Relaxed structures from a DFT study of an O vacancy near the interface of orthorhombic Hf0.5Zr0.5O2(100) on amorphous SiO2

They can include metastable forms and reference structures, such as a clean host or a free molecule. Learned potentials proposed many of the starting structures, and made any amorphous part.

A reaction's end (HHf25O173Si37Zr25, net moment 1 μB), relaxed in HSE06:
261
Lattice="11.3069 0 0 0.0483 11.343 0 0 0 25.8547" pbc="T T T"
O 9.697 7.955 0.004
O 11.216 10.236 0.047
O 6.762 1.043 0.143
O 2.885 5.99 0.117
O 4.956 7.648 0.247
O 9.322 1.854 0.255
O 0.366 6.768 0.293
O 7.274 8.84 0.277
O 4.917 4.129 0.401
O 2.462 10.919 0.381
Zr 9.121 4.098 0.947
Zr 2.414 1.818 0.963
Hf 1.107 4.969 0.969
Hf 3.56 9.289 1.077
Zr 11.295 8.57 1.197
Hf 5.922 2.765 1.348
Zr 4.64 5.832 1.289
Zr 6.835 10.691 1.288
Hf 10.461 0.584 1.438
Hf 8.229 7.373 1.402
O 4.246 1.605 1.789
O 10.914 3.697 1.849
O 8.79 10.732 1.756
O 6.583 6.191 1.871
O 1.858 8.443 1.89
O 7.682 3.312 2.421
O 5.323 10.076 2.419
O 0.923 1.073 2.467
O 2.012 3.381 2.46
O 3.176 5.566 2.63
O 8.88 5.593 2.595
O 9.904 7.913 2.557
O 6.476 1.014 2.741
O 4.149 7.902 2.676
O 11.025 10.212 2.694
O 0.693 6.143 2.932
O 5.285 4.035 2.998
O 7.49 8.663 2.975
O 3.011 10.735 3.036
O 9.785 1.62 3.1
Zr 4.59 0.498 3.622
Zr 0.248 2.832 3.625
Zr 2.414 7.312 3.624
Zr 7.048 5.102 3.653
Zr 9.26 9.676 3.728
Hf 7.946 1.798 4.027
Hf 3.425 4.064 4.017
Hf 10.296 6.284 4.026
Hf 5.65 8.577 3.974
Hf 1.249 10.865 3.991
O 3.508 1.978 4.475
O 10.347 4.231 4.537
O 5.833 6.521 4.483
O 1.258 8.783 4.512
O 8.1 11.091 4.533
O 0.505 1.268 5.041
O 5.062 10.332 5.035
O 7.298 3.546 5.059
O 2.756 5.799 5.111
O 9.571 8.076 5.058
O 8.473 5.808 5.237
O 6.192 1.282 5.348
O 1.681 3.534 5.251
O 3.952 8.064 5.28
O 10.716 10.362 5.282
O 4.687 4.253 5.716
O 0.191 6.522 5.718
O 6.968 8.813 5.677
O 2.472 11.082 5.724
O 9.173 2.015 5.759
Zr 2.298 1.784 6.297
Zr 9.097 4.067 6.311
Zr 4.567 6.328 6.293
Zr 0.068 8.615 6.282
Zr 6.844 10.875 6.297
Hf 10.358 0.617 6.624
Hf 8.112 7.411 6.603
Hf 3.638 9.664 6.625
Hf 5.845 2.867 6.676
Hf 1.352 5.122 6.669
O 6.416 6.232 7.129
O 1.911 8.555 7.146
O 4.116 1.75 7.205
O 10.926 3.987 7.2
O 8.668 10.835 7.185
O 0.815 1.13 7.622
O 9.881 7.947 7.646
O 7.608 3.432 7.731
O 3.128 5.657 7.69
O 5.389 10.232 7.659
O 11.025 10.212 7.84
O 8.762 5.679 7.868
O 4.256 7.975 7.885
O 6.498 1.16 7.996
O 1.962 3.395 7.971
O 7.506 8.567 8.329
O 9.757 1.766 8.428
O 5.227 3.96 8.437
O 0.742 6.27 8.352
O 3.051 10.82 8.384
Zr 6.926 5.215 8.937
Zr 2.487 7.417 8.896
Zr 9.207 9.73 8.892
Zr 4.719 0.638 8.98
Zr 0.16 2.873 8.973
Hf 10.2 6.403 9.203
Hf 1.206 10.822 9.174
Hf 5.69 8.702 9.298
Hf 7.913 1.923 9.366
Hf 3.41 4.025 9.376
O 5.693 6.611 9.703
O 1.21 8.767 9.672
O 10.336 4.348 9.893
O 3.503 1.96 10.014
O 8.28 11.278 9.963
O 0.587 1.208 10.155
O 9.596 8.141 10.232
O 5.161 10.468 10.25
O 2.71 5.811 10.269
O 7.3 3.708 10.444
O 8.41 5.957 10.424
O 10.695 10.366 10.367
O 6.181 1.46 10.646
O 3.876 8.197 10.563
O 1.586 3.524 10.69
O 7.019 8.969 10.942
O 9.155 2.214 11.149
O 4.65 4.309 11.062
O 11.3 6.531 11.055
O 2.26 10.863 11.143
Zr 9.047 4.263 11.541
Zr 4.42 6.402 11.463
Zr 0.109 8.654 11.453
Zr 2.136 1.569 11.562
Hf 10.003 0.426 11.668
Zr 6.731 10.974 11.688
Hf 8.21 7.557 11.834
Hf 1.173 5.219 11.934
Hf 5.903 3.067 12.131
O 6.354 6.387 12.166
O 1.792 8.258 12.315
Hf 3.324 9.508 12.331
O 8.453 11.15 12.58
O 0.25 1.478 12.695
O 10.795 3.928 12.72
O 2.945 5.843 12.849
O 9.86 8.199 12.881
O 10.959 10.329 12.924
O 3.449 1.047 12.996
O 8.759 5.827 13.004
O 6.063 1.291 13.15
O 5.134 10.422 13.085
O 4.588 7.748 13.2
O 7.449 3.829 13.267
O 1.855 3.3 13.361
O 7.261 8.306 13.522
Si 0.251 2.803 13.637
O 4.529 3.485 13.582
Si 6.084 7.256 13.576
Si 4.768 0.532 13.793
O 0.766 5.872 13.836
Si 10.298 9.306 14.003
Si 7.802 5.188 14.167
O 2.668 9.899 14.185
Si 3.172 3.574 14.408
Si 2.245 6.181 14.357
O 6.474 6.051 14.629
O 0.253 8.765 14.835
O 9.15 9.667 15.079
O 2.908 4.958 15.196
O 2.473 7.507 15.232
Si 1.816 8.999 15.204
O 4.747 0.68 15.421
O 2.921 2.418 15.509
O 8.691 5.054 15.51
H 7.413 0.403 15.641
O 0.317 0.432 15.913
Si 11.166 1.986 15.863
O 9.585 1.976 16.261
Si 4.147 1.862 16.387
O 9.447 7.46 16.456
O 5.151 3.14 16.567
Si 9.149 9.051 16.59
Si 9.402 5.877 16.729
O 1.697 9.688 16.69
O 0.649 2.894 16.954
O 10.853 5.219 17.004
Si 0.461 10.657 17.107
O 10.369 9.832 17.336
O 7.565 3.083 17.415
O 7.719 9.239 17.372
Si 8.89 2.252 17.706
Si 6.099 3.578 17.803
O 3.69 1.442 17.89
Si 11.225 3.948 17.948
O 8.667 5.611 18.129
O 6.137 5.16 18.184
O 0.65 0.162 18.477
O 8.52 0.902 18.502
O 9.94 3.152 18.552
Si 7.065 8.988 18.86
Si 7.365 5.867 19.017
O 5.599 2.736 19.087
O 0.82 4.384 19.194
O 7.346 7.452 19.244
O 5.461 9.084 19.195
Si 4.269 1.863 19.362
O 1.365 6.921 19.649
O 7.775 10.081 19.817
Si 8.559 0.117 19.915
O 0.715 9.425 19.893
Si 0.349 10.978 19.971
O 4.677 0.52 20.13
Si 1.235 5.452 20.312
O 10.109 11.123 20.321
O 3.334 2.679 20.417
O 7.488 5.158 20.455
Si 1.582 8.258 20.534
O 3.133 8.711 20.505
Si 4.736 8.807 20.639
O 2.677 5.11 20.921
O 1.094 0.418 21.123
O 7.991 1.061 21.081
O 5.117 4.375 21.257
O 5.276 7.465 21.367
Si 3.602 3.923 21.456
O 0.223 5.535 21.585
Si 4.726 0.177 21.714
Si 6.621 4.664 21.723
O 5.129 9.957 21.712
O 0.951 7.995 22.01
O 7.286 3.313 22.275
O 3.323 0.423 22.423
Si 7.295 1.712 22.36
O 5.811 1.093 22.479
Si 1.744 0.637 22.574
Si 0.441 6.64 22.767
O 6.537 5.795 22.879
Si 5.506 7.044 22.916
O 3.368 3.682 23.047
O 1.421 2.111 23.163
O 8.114 1.396 23.733
O 4.12 6.708 23.652
O 10.408 6.716 23.664
O 1.26 10.909 23.679
O 1.64 6.292 23.777
O 6.199 8.241 23.777
Si 2.516 2.844 24.149
Si 2.84 6.96 24.647
O 3.322 1.741 24.99
Si 7.948 1.88 25.249
O 2.686 8.478 25.175
Si 10.209 6.417 25.265
Si 5.893 8.678 25.281
Si 1.155 11.079 25.268
O 1.868 3.566 25.508
O 10.699 4.781 25.543
O 7.462 3.378 25.631
O 5.222 10.1 25.665
O 0.599 1.198 25.793
O 8.659 5.872 25.831

A reaction's end (HHf25O173Si37Zr25, net moment 1 μB), relaxed in HSE06:
261
Lattice="11.3069 0 0 0.0483 11.343 0 0 0 25.8547" pbc="T T T"
O 9.694 7.984 0.019
O 11.204 10.252 0.062
O 6.75 1.054 0.164
O 2.891 5.99 0.202
O 4.958 7.634 0.241
O 7.271 8.843 0.245
O 9.32 1.874 0.265
O 0.342 6.777 0.339
O 4.923 4.144 0.396
O 2.46 10.911 0.386
Zr 9.111 4.12 0.947
Zr 2.415 1.834 0.967
Hf 1.092 4.964 0.951
Hf 3.563 9.274 1.048
Zr 11.291 8.594 1.217
Zr 4.658 5.827 1.326
Zr 6.833 10.683 1.283
Hf 10.46 0.607 1.444
Hf 5.922 2.781 1.352
Hf 8.229 7.403 1.405
O 4.244 1.633 1.789
O 10.905 3.71 1.841
O 8.789 10.754 1.751
O 6.596 6.219 1.876
O 1.857 8.47 1.89
O 7.685 3.337 2.419
O 2.013 3.421 2.436
O 5.307 10.105 2.401
O 0.926 1.105 2.468
O 8.889 5.619 2.585
O 9.897 7.942 2.569
O 6.477 1.032 2.74
O 3.21 5.603 2.684
O 4.148 7.934 2.664
O 11.024 10.242 2.7
O 0.704 6.163 2.941
O 7.477 8.719 2.947
O 5.291 4.068 2.985
O 9.787 1.641 3.103
O 3.008 10.775 3.053
Zr 4.59 0.529 3.618
Zr 0.252 2.865 3.62
Zr 2.415 7.343 3.622
Zr 7.057 5.135 3.654
Zr 9.259 9.714 3.73
Hf 7.946 1.827 4.02
Hf 3.428 4.096 4.029
Hf 10.302 6.316 4.019
Hf 5.643 8.614 3.964
Hf 1.251 10.901 3.995
O 3.512 2.012 4.474
O 10.342 4.262 4.516
O 5.835 6.56 4.469
O 1.254 8.817 4.508
O 8.101 11.125 4.53
O 0.507 1.308 5.039
O 7.299 3.578 5.048
O 5.061 10.368 5.029
O 2.75 5.841 5.128
O 9.569 8.117 5.056
O 1.681 3.574 5.227
O 8.472 5.847 5.216
O 6.192 1.315 5.337
O 3.951 8.105 5.269
O 10.715 10.4 5.282
O 9.173 2.05 5.749
O 4.693 4.294 5.704
O 0.182 6.561 5.713
O 6.968 8.854 5.658
O 2.466 11.121 5.73
Zr 2.299 1.828 6.29
Zr 9.105 4.105 6.294
Zr 4.567 6.372 6.284
Zr 0.072 8.657 6.275
Zr 6.848 10.913 6.29
Hf 10.362 0.66 6.62
Hf 8.118 7.458 6.586
Hf 3.642 9.71 6.617
Hf 5.853 2.902 6.66
Hf 1.361 5.167 6.656
O 6.417 6.282 7.105
O 1.917 8.595 7.129
O 4.118 1.79 7.199
O 10.943 4.014 7.156
O 8.671 10.88 7.175
O 0.821 1.175 7.62
O 9.885 7.998 7.638
O 5.392 10.277 7.65
O 7.619 3.47 7.702
O 3.142 5.699 7.69
O 8.762 5.732 7.828
O 11.028 10.261 7.844
O 1.98 3.435 7.931
O 4.262 8.023 7.874
O 6.502 1.201 7.974
O 0.754 6.317 8.329
O 7.514 8.618 8.313
O 9.768 1.794 8.414
O 5.239 4.001 8.406
O 3.053 10.861 8.385
Zr 0.167 2.931 8.945
Zr 6.932 5.26 8.897
Zr 2.492 7.483 8.877
Zr 9.21 9.787 8.892
Zr 4.723 0.683 8.969
Hf 10.202 6.47 9.165
Hf 1.207 10.886 9.173
Hf 7.925 1.958 9.336
Hf 3.42 4.076 9.345
Hf 5.702 8.75 9.286
O 5.706 6.657 9.679
O 1.214 8.832 9.652
O 10.284 4.405 9.766
O 8.256 11.308 9.948
O 3.513 1.998 10.029
O 0.604 1.28 10.157
O 2.748 5.881 10.24
O 9.601 8.21 10.233
O 5.17 10.513 10.236
O 7.294 3.748 10.377
O 8.41 6.027 10.389
O 10.698 10.441 10.387
O 6.184 1.501 10.613
O 1.616 3.607 10.598
O 3.895 8.256 10.555
O 7.022 8.994 10.944
O 4.668 4.357 11.031
O 11.33 6.625 10.972
O 9.141 2.251 11.127
O 2.221 10.896 11.153
Zr 4.471 6.459 11.437
Zr 0.126 8.724 11.439
Zr 9.027 4.327 11.457
Zr 2.129 1.622 11.559
Hf 10.002 0.481 11.711
Zr 6.743 11.007 11.663
Hf 1.251 5.337 11.8
Hf 8.242 7.606 11.839
Hf 5.894 3.077 12.073
O 6.398 6.429 12.147
O 10.898 4.091 12.331
O 1.811 8.275 12.288
Hf 3.33 9.553 12.328
O 8.454 11.171 12.586
O 0.181 1.599 12.7
O 3.027 5.835 12.814
O 9.91 8.221 12.889
O 3.432 0.985 12.981
O 8.784 5.835 12.986
O 10.974 10.372 12.985
O 6.064 1.297 13.106
O 5.165 10.42 13.063
O 1.878 3.292 13.247
O 7.439 3.847 13.187
O 4.628 7.779 13.176
Si 0.191 3.059 13.443
O 4.512 3.407 13.54
O 7.303 8.325 13.537
Si 6.116 7.282 13.565
Si 4.783 0.529 13.763
O 0.815 5.834 13.755
Si 10.374 9.289 14.046
Si 7.802 5.176 14.119
O 2.731 9.851 14.223
Si 2.295 6.099 14.299
Si 3.149 3.49 14.355
O 6.494 6.056 14.602
O 0.345 8.711 14.832
H 0.15 2.288 15.03
O 2.893 4.862 15.155
O 2.572 7.401 15.175
Si 1.916 8.88 15.201
O 9.263 9.565 15.193
O 4.773 0.673 15.391
O 2.865 2.342 15.469
O 8.664 4.929 15.463
O 0.396 0.073 16.124
Si 11.209 1.577 16.31
Si 4.111 1.821 16.352
O 9.541 7.251 16.419
O 9.601 1.587 16.519
O 5.07 3.132 16.53
Si 9.415 5.67 16.702
Si 9.256 8.835 16.654
O 1.848 9.367 16.768
O 10.791 4.849 16.985
O 7.515 2.979 17.278
Si 0.608 10.269 17.268
O 0.608 2.515 17.422
O 7.83 9.05 17.443
O 10.504 9.479 17.488
Si 6.072 3.518 17.736
Si 8.732 2.086 17.795
O 3.684 1.375 17.857
Si 11.082 3.722 18.129
O 6.152 5.087 18.144
O 8.678 5.503 18.118
O 8.15 0.822 18.595
O 0.933 11.13 18.6
O 9.734 2.998 18.691
Si 7.107 8.843 18.907
O 5.593 2.681 19.032
Si 7.379 5.743 19.015
O 5.492 8.985 19.185
Si 4.268 1.806 19.325
O 0.605 4.317 19.346
O 7.346 7.311 19.318
O 1.258 6.861 19.721
O 7.803 9.91 19.905
Si 8.459 0.015 19.959
O 4.698 0.486 20.122
Si 0.316 10.862 20.068
O 10.077 11.202 20.115
O 0.506 9.292 20.262
O 3.319 2.625 20.368
O 7.492 4.999 20.435
Si 1.143 5.391 20.39
O 3.087 8.681 20.376
Si 1.573 8.168 20.628
Si 4.692 8.742 20.598
O 2.619 5.035 20.9
O 0.975 0.411 21.187
O 7.968 0.889 21.202
O 5.081 4.338 21.197
Si 3.574 3.864 21.416
O 5.178 7.402 21.366
Si 4.684 0.119 21.703
Si 6.582 4.579 21.7
O 0.196 5.467 21.705
O 5.049 9.892 21.682
O 1.202 7.831 22.166
O 7.198 3.215 22.278
O 3.268 0.394 22.371
Si 7.241 1.619 22.414
O 5.76 0.992 22.528
Si 1.702 0.625 22.595
O 6.503 5.737 22.831
Si 0.496 6.549 22.879
Si 5.465 6.981 22.906
O 3.375 3.625 23.011
O 1.399 2.102 23.178
O 4.097 6.629 23.674
O 10.436 6.762 23.703
O 1.249 10.892 23.704
O 8.09 1.359 23.773
O 6.169 8.183 23.755
O 1.63 6.115 23.928
Si 2.515 2.831 24.143
Si 2.843 6.899 24.693
O 3.316 1.726 24.986
O 2.677 8.433 25.165
Si 7.94 1.885 25.273
Si 10.201 6.443 25.292
Si 5.887 8.659 25.257
Si 1.149 11.084 25.288
O 1.877 3.567 25.496
O 10.685 4.796 25.536
O 7.458 3.388 25.631
O 5.214 10.082 25.635
O 0.601 1.208 25.8
O 8.651 5.899 25.831
